Relaxed structures: amorphous Si61Ba39 oxynitride with 36% N

A learned potential made each cell by melting and quenching, and DFT then relaxed it at 0 K.

A cell of the glass, with its volume free (Ba16N20O36Si25), relaxed in r2SCAN+rVV10:
97
Lattice="11.4482 0 0 0 11.4482 0 0 0 11.4482" pbc="T T T"
Ba 10.81 5.898 0.01
Si 4.084 0.584 0.11
Si 7.626 8.085 0.082
O 4.001 2.425 0.243
Si 7.629 3.094 0.29
N 6.258 4.145 0.32
Si 5.636 5.726 0.444
N 10.18 1.436 0.596
Ba 1.451 1.975 1.063
O 11.375 7.996 1.642
O 8.073 8.116 1.648
Ba 7.302 11.144 1.583
N 4.472 0.216 1.734
N 8.245 2.956 1.921
O 2.506 9.682 1.92
O 5.208 6.098 1.977
Si 9.707 2.022 2.143
Ba 2.729 7.022 2.123
O 8.386 5.582 2.422
O 10.969 3.085 2.523
Si 3.829 10.333 2.596
O 2.028 4.055 2.729
O 11.374 5.642 2.658
O 4.975 9.066 2.728
Ba 4.442 2.842 2.833
Si 8.314 7.133 2.97
Si 11.182 7.257 3.103
O 9.616 0.772 3.153
Ba 0.132 10.277 3.151
Si 8.077 4.1 3.252
Si 0.495 4.211 3.253
O 1.546 0.946 3.512
O 6.422 4.421 3.506
Si 5.72 5.901 3.534
N 9.676 7.563 3.834
N 6.796 7.226 3.878
Si 6.001 8.788 4
N 1.047 7.706 4.069
O 7.033 9.998 4.163
N 3.577 10.695 4.3
O 4.434 5.834 4.468
N 8.778 3.63 4.645
Si 2.587 0.622 4.692
O 0.395 4.125 4.841
O 3.521 1.867 5.093
O 5.063 8.617 5.358
Ba 10.512 1.864 5.546
Ba 6.667 0.926 5.682
Si 1.223 8.009 5.686
Si 3.941 9.785 5.749
Ba 2.746 4.199 5.788
O 1.639 0.156 6.019
Ba 9.936 5.47 5.967
Ba 8.871 9.085 6.008
O 0.127 9.349 6.051
N 2.523 9.016 6.327
O 8.912 11.442 6.538
O 5.436 3.52 6.74
N 0.923 6.692 6.68
Si 1.336 10.186 6.848
O 4.548 10.735 6.901
Ba 5.54 6.143 7.007
O 1.232 2.931 7.528
N 9.977 3.386 8.006
Si 6.192 3.049 8.074
Si 1.521 6.143 8.08
O 7.324 7.612 8.226
N 6.834 1.463 8.263
Ba 2.978 1.153 8.4
O 7.316 4.258 8.386
O 9.768 8.57 8.446
O 1.176 10.539 8.388
Si 0.141 3.496 8.566
N 3.098 6.161 8.551
O 0.501 5.134 8.826
O 9.256 5.858 8.788
Ba 9.142 0.025 8.915
Si 8.865 4.238 8.928
Si 8.767 7.442 8.958
Ba 5.351 9.317 9.143
N 5.129 2.92 9.424
Si 6.125 1.392 9.84
N 0.26 2.802 10.13
N 5.016 0.19 10.219
Si 3.176 6.476 10.243
O 3.756 7.971 10.539
N 8.959 3.691 10.634
O 8.838 7.468 10.635
Ba 1.493 9.348 10.845
Si 10.262 2.578 10.863
Si 4.805 3.653 10.876
N 4.204 5.287 11.024
O 1.718 6.531 10.987
O 7.279 9.54 10.998
O 2.561 0.226 11.091
N 7.159 1.61 11.148
O 6.428 6.994 11.302

A cell of the glass, with its volume free (Ba16N20O36Si25), relaxed in r2SCAN+rVV10:
97
Lattice="11.5829 0 0 0 11.5829 0 0 0 11.5829" pbc="T T T"
O 2.942 6.341 0.105
N 7.696 0.433 0.235
Si 8.772 1.842 0.271
O 1.532 10.41 0.471
Si 4.195 5.327 0.614
O 6.653 9.866 0.675
O 3.438 3.868 0.775
Ba 5.881 2.785 0.908
Ba 9.58 4.986 0.868
Ba 0.696 1.322 1.44
N 9.681 9.177 1.548
Si 7.019 11.225 1.636
O 8.452 2.516 1.739
O 5.421 0.076 1.841
N 4.735 5.772 2.139
Ba 5.58 8.303 2.374
N 8.086 6.859 2.564
N 10.911 6.752 2.698
Si 9.549 7.748 2.653
Ba 1.077 9.108 2.692
O 11.127 4.091 2.944
Ba 2.097 4.845 2.941
Si 9.34 10.236 2.924
N 7.886 11.066 3.022
N 2.97 11.372 3.233
Si 4.669 0.083 3.39
O 10.568 11.275 3.389
O 6.779 4.785 3.716
Si 5.209 5.381 3.673
N 5.206 1.644 3.848
Si 10.882 5.452 3.847
Si 7.923 5.981 3.984
N 9.483 8.882 4.008
Ba 8.139 2.355 4.189
O 5.26 10.343 4.177
O 2.404 7.437 4.31
N 2.407 2.343 4.381
Si 2.302 0.661 4.523
Si 4.094 2.617 4.635
N 4.266 4.346 4.612
O 5.213 6.779 4.584
N 9.372 5.32 4.716
O 0.849 0.092 4.999
Si 10.793 0.079 5.071
N 0.456 5.619 5.097
O 0.33 8.498 5.254
O 10.241 1.547 5.399
Si 1.218 7.07 5.358
N 7.553 6.739 5.502
Si 10.336 8.918 5.487
O 3.171 0.292 5.941
Ba 7.142 10.269 5.91
Ba 3.513 9.245 6.019
Si 5.98 6.871 6.098
N 10.156 10.471 6.106
Si 9.019 6.227 6.204
N 4.463 2.656 6.435
Ba 0.577 3.212 6.386
Si 4.306 4.393 6.375
O 9.832 7.68 6.48
O 5.635 5.326 6.797
O 1.743 7.252 6.965
N 5.672 8.217 6.989
Si 3.936 1.183 7.075
N 2.984 4.813 7.238
O 5.156 0.2 7.51
O 9.038 5.468 7.616
Si 2.312 6.095 8.023
O 7.541 1.132 8.102
O 2.896 1.296 8.326
O 0.317 1.495 8.505
Ba 7.253 3.691 8.653
Ba 9.894 0.038 8.805
Si 6.162 0.613 8.806
Ba 10.902 7.171 8.91
O 1.143 5.502 8.966
O 3.369 6.901 9.075
Si 1.576 0.882 9.26
O 1.566 10.804 9.426
Ba 6.16 7.777 9.462
N 6.268 10.715 9.613
O 5.434 1.801 9.683
Ba 3.178 3.622 9.774
O 1.625 8.315 10.404
O 8.436 9.503 10.506
N 10.918 9.623 10.472
Si 3.046 7.542 10.57
O 1.969 1.485 10.709
Si 0.951 9.823 10.666
O 8.225 3.015 10.841
Si 7.298 10.592 10.887
O 5.298 5.179 11.004
O 4.226 8.533 11.022
O 9.609 7.272 11.171
Ba 3.95 11.149 11.2
Si 9.734 8.88 11.402
O 10.281 1.413 11.549

A cell of the glass, with its volume free (Ba17N22O38Si27), relaxed in r2SCAN+rVV10:
104
Lattice="11.8769 0 0 0 11.8769 0 0 0 11.8769" pbc="T T T"
Si 2.001 3.986 0.009
O 5.356 9.175 0.003
O 7.563 0.291 0.072
Ba 10.208 3.807 0.061
Ba 10.585 11.19 0.126
N 3.467 4.929 0.195
N 2.335 2.234 0.305
N 8.99 8.838 0.318
N 0.69 4.699 0.719
O 7.578 5.059 0.656
Ba 0.656 7.303 0.933
O 5.359 6.576 1.068
N 9.651 1.547 1.306
Si 8.014 1.035 1.479
O 6.627 2.083 1.641
O 9.593 6.221 1.639
Si 4.312 5.405 1.701
Si 9.355 7.927 1.668
Ba 6.618 9.909 2.033
Si 2.324 2.081 2.074
Si 7.988 5.869 2.052
O 0.802 1.166 2.182
Ba 2.123 10.773 2.193
O 7.799 7.555 2.334
Si 0.622 4.347 2.436
O 10.6 8.548 2.42
N 3.945 1.399 2.466
Si 10.968 1.757 2.457
N 5.087 4.128 2.576
Si 5.367 2.363 2.745
N 11.111 3.398 2.653
N 2.092 3.55 2.794
O 3.544 6.357 2.79
O 1.954 8.446 2.829
N 7.79 0.084 2.867
O 0.479 5.675 3.391
N 7.566 5.159 3.471
O 4.504 8.875 3.461
Si 3.246 7.837 3.587
N 10.53 0.72 3.714
Si 6.191 4.319 3.984
Si 8.923 0.095 4.065
N 6.249 2.565 4.265
Ba 11.844 8.062 4.52
Ba 9.935 4.522 4.611
O 0.68 10.745 4.648
N 9.674 10.516 4.712
Ba 6.379 7.458 4.824
Ba 2.757 4.787 4.949
Si 11.152 11.52 4.892
O 2.877 7.403 5.103
O 5.474 5.051 5.258
Ba 5.297 11.774 5.282
O 7.059 9.939 5.394
N 8.344 0.812 5.561
Si 7.288 2.172 5.708
N 8.856 7.987 5.759
Si 8.625 9.666 5.791
O 8.061 3.539 6.067
O 10.95 6.238 6.339
N 11.074 0.392 6.447
Si 9.427 0.31 6.908
O 6.226 1.78 6.892
Si 9.707 7.122 6.866
Ba 1.344 10.998 7.185
O 3.591 0.297 7.299
N 9.051 10.484 7.353
O 1.785 4.021 7.45
Ba 6.268 4.269 7.727
O 8.749 6.171 7.864
O 10.469 8.183 7.916
O 9.141 1.189 8.244
Ba 11.324 2.553 8.237
Ba 0.866 6.576 8.331
O 3.885 2.764 8.574
Si 9.816 9.536 8.56
Si 3.761 1.11 8.659
Si 2.634 3.849 8.783
O 1.645 9.211 8.873
O 10.739 4.843 9.16
O 3.365 5.282 9.188
Si 9.392 5.655 9.286
Ba 7.365 11.741 9.437
O 2.32 0.909 9.547
O 11.066 10.139 9.454
O 4.896 0.525 9.643
O 8.55 9.169 9.577
O 8.214 4.725 9.988
N 1.736 3.504 10.173
Si 0.594 9.28 10.163
Ba 3.545 10.083 10.334
O 9.526 6.864 10.351
O 0.178 7.742 10.388
N 5.677 4.73 10.457
Si 4.211 5.508 10.598
O 11.832 1.454 10.665
Si 1.501 1.832 10.707
O 4.284 7.159 10.653
Si 8.509 8.057 10.824
N 7.013 7.166 10.905
Si 7.082 5.426 10.999
Ba 5.09 2.291 11.543
N 1.208 10.06 11.53
Si 5.529 7.613 11.657

A cell of the glass, with its volume free (Ba16N20O36Si25), relaxed in r2SCAN+rVV10:
97
Lattice="11.5504 0 0 0 11.5504 0 0 0 11.5504" pbc="T T T"
N 11.225 5.08 0.22
O 3.314 5.564 0.321
Ba 9.565 8.271 0.426
N 5.144 10.491 0.447
O 8.542 5.983 0.688
Si 6.463 9.465 0.732
N 7.921 10.349 0.708
N 0.387 11.153 0.812
Ba 5.232 1.794 0.924
Si 3.638 10.196 1.075
Ba 1.595 7.03 1.197
N 7.957 2.002 1.295
Si 9.947 5.363 1.298
O 2.877 0.023 1.746
Ba 1.459 3.35 1.814
Ba 5.843 5.687 1.814
N 6.555 8.528 2.195
N 3.389 9.011 2.212
N 9.661 4.033 2.326
Si 1.276 11.401 2.257
Si 8.541 2.832 2.62
N 10.561 6.404 2.61
O 3.899 3.443 2.708
O 0.9 1.123 3.112
O 1.101 9.959 3.085
O 7.15 3.593 3.249
Ba 7.945 11.284 3.255
Si 10.331 4.963 3.615
Si 2.584 9.351 3.621
O 9.11 1.871 3.805
O 3.744 5.814 3.815
Si 6.322 8.288 3.83
Si 3.868 4.183 4.132
N 0.128 4.146 4.163
O 7.036 6.827 4.302
O 2.299 7.898 4.345
O 6.233 1.329 4.361
O 4.827 8.107 4.442
Si 6.478 2.914 4.583
Ba 11.235 7.906 4.733
N 9.191 5.199 4.928
Si 3.642 7.075 4.889
O 7.014 9.349 4.917
O 2.801 10.305 4.992
O 2.562 3.836 5.09
N 5.139 3.758 5.096
Ba 11.146 1.555 5.296
Ba 3.863 1.186 5.376
Si 1.115 4.609 5.398
Si 8.138 6.443 5.427
O 1.169 6.153 5.806
O 7.478 3.119 5.903
O 0.181 10.186 5.87
N 8.829 7.839 6.242
Si 8.685 4.172 6.277
Si 1.716 10.43 6.342
O 3.794 6.655 6.417
Si 7.733 9.273 6.444
O 8.655 10.608 6.517
O 1.834 0.428 6.832
O 0.739 3.866 6.836
N 7.879 5.604 7.011
N 9.705 3.303 7.233
Ba 5.243 4.864 7.37
O 2.081 9.378 7.534
O 4.881 0.934 7.738
Ba 7.37 1.04 7.682
O 10.5 5.945 7.721
Si 9.059 6.791 7.681
Si 10.97 4.231 7.828
N 6.697 9.095 7.803
Ba 10.703 9.951 8.219
Ba 1.814 6.596 8.255
Ba 4.34 10.284 8.765
Ba 2.174 2.299 8.88
N 8.773 7.617 9.113
N 0.176 4.014 9.266
O 3.512 4.79 9.254
Si 7.515 8.781 9.258
O 8.338 10.245 9.584
O 0.644 11.468 9.978
Ba 7.646 5.184 10.079
O 7.375 1.069 10.479
N 9.263 3.359 10.604
Si 10.907 3.8 10.699
O 6.683 8.519 10.716
O 0.311 8.848 10.671
Si 3.862 4.429 10.83
Si 8.259 11.229 10.906
N 9.681 0.614 10.972
O 5.499 4.327 11.073
Si 1.058 10.208 11.055
Si 11.307 0.737 11.217
O 3.243 2.945 11.156
O 2.654 9.952 11.219
Si 8.616 2.021 11.315
O 0.174 2.297 11.298

A cell of the glass, with its volume free (Ba16N20O36Si25), relaxed in r2SCAN+rVV10:
97
Lattice="11.4737 0 0 0 11.4737 0 0 0 11.4737" pbc="T T T"
O 0.678 8.879 0.146
O 4.473 0.016 0.386
Ba 1.75 11.259 0.539
O 6.379 1.791 0.618
O 10.65 3.346 0.585
N 4.885 4.45 0.732
Si 5.21 6.088 0.85
Si 10.249 1.708 0.997
O 7.395 8.927 1.165
Si 7.579 2.799 1.33
Si 5.286 0.946 1.477
O 0.066 1.148 1.719
O 3.906 6.718 1.746
Ba 4.857 9.168 1.786
N 8.813 1.719 1.874
O 1.787 5.054 1.928
O 6.552 6.491 1.873
Ba 0.23 7.304 1.979
N 4.211 2.049 2.217
Si 5.047 3.648 2.209
Si 7.562 7.793 2.26
O 9.063 7.179 2.403
O 6.017 11.362 2.435
N 6.702 3.459 2.675
Si 3.035 5.703 2.757
O 0.563 9.716 3.122
Ba 0.082 3.515 3.301
O 4.167 4.575 3.309
O 2.742 11.36 3.297
Si 3.459 1.442 3.66
O 7.016 8.298 3.722
N 2.49 6.562 4.061
Si 1.58 10.444 4.116
Ba 7.215 1.297 4.226
Ba 9.559 9.617 4.24
N 2.167 2.371 4.255
Ba 7.704 5.623 4.298
N 4.614 1.279 4.87
O 2.473 9.268 4.905
O 10.513 5.194 5.2
Si 2.146 7.629 5.265
N 9.542 0.727 5.445
N 0.842 11.443 5.35
O 0.472 7.611 5.485
Si 1.652 1.527 5.583
O 9.378 7.479 5.781
Ba 5.586 8.898 5.898
Ba 3.657 4.499 5.964
Si 10.728 6.605 5.957
O 6.053 6.173 6.186
Si 10.985 0.739 6.284
Si 4.33 1.184 6.488
O 8.076 10.239 6.533
N 0.385 2.223 6.559
N 2.981 7.444 6.702
Si 8.742 0.22 6.907
N 2.705 1.306 6.94
O 5.176 11.333 7.107
Ba 9.29 3.667 7.254
N 7.67 1.345 7.491
O 5.191 2.247 7.454
O 10.946 6.33 7.613
Si 6.094 6.234 7.818
Ba 2.032 10.097 7.84
N 10.295 0.224 7.857
Si 6.162 0.937 8.035
Si 1.57 2.278 7.957
Ba 8.837 8.464 8.065
O 2.259 3.698 8.184
Si 3.239 6.891 8.23
O 4.48 5.756 8.274
O 7.19 5.206 8.427
N 6.275 7.838 8.4
O 1.859 6.315 8.931
Si 0.287 6.77 8.997
O 0.174 8.435 8.981
O 3.707 8.112 9.22
N 0.889 1.621 9.327
Si 10.943 0.749 9.451
O 10.038 3.958 9.473
N 5.914 0.631 9.637
O 3.237 11.012 9.709
Si 5.292 8.076 9.784
Ba 5.695 3.529 9.92
O 11.398 10.758 10.1
Si 4.727 11.103 10.224
O 11.153 6.267 10.374
Si 11.136 9.169 10.428
O 5.432 9.6 10.446
O 9.56 8.907 10.555
N 9.874 1.413 10.695
Ba 1.421 4.164 10.708
Si 9.523 3.196 10.758
Ba 8.361 6.336 10.909
N 5.542 6.949 10.965
Ba 7.897 11.009 11.322
N 8.054 3.701 11.415
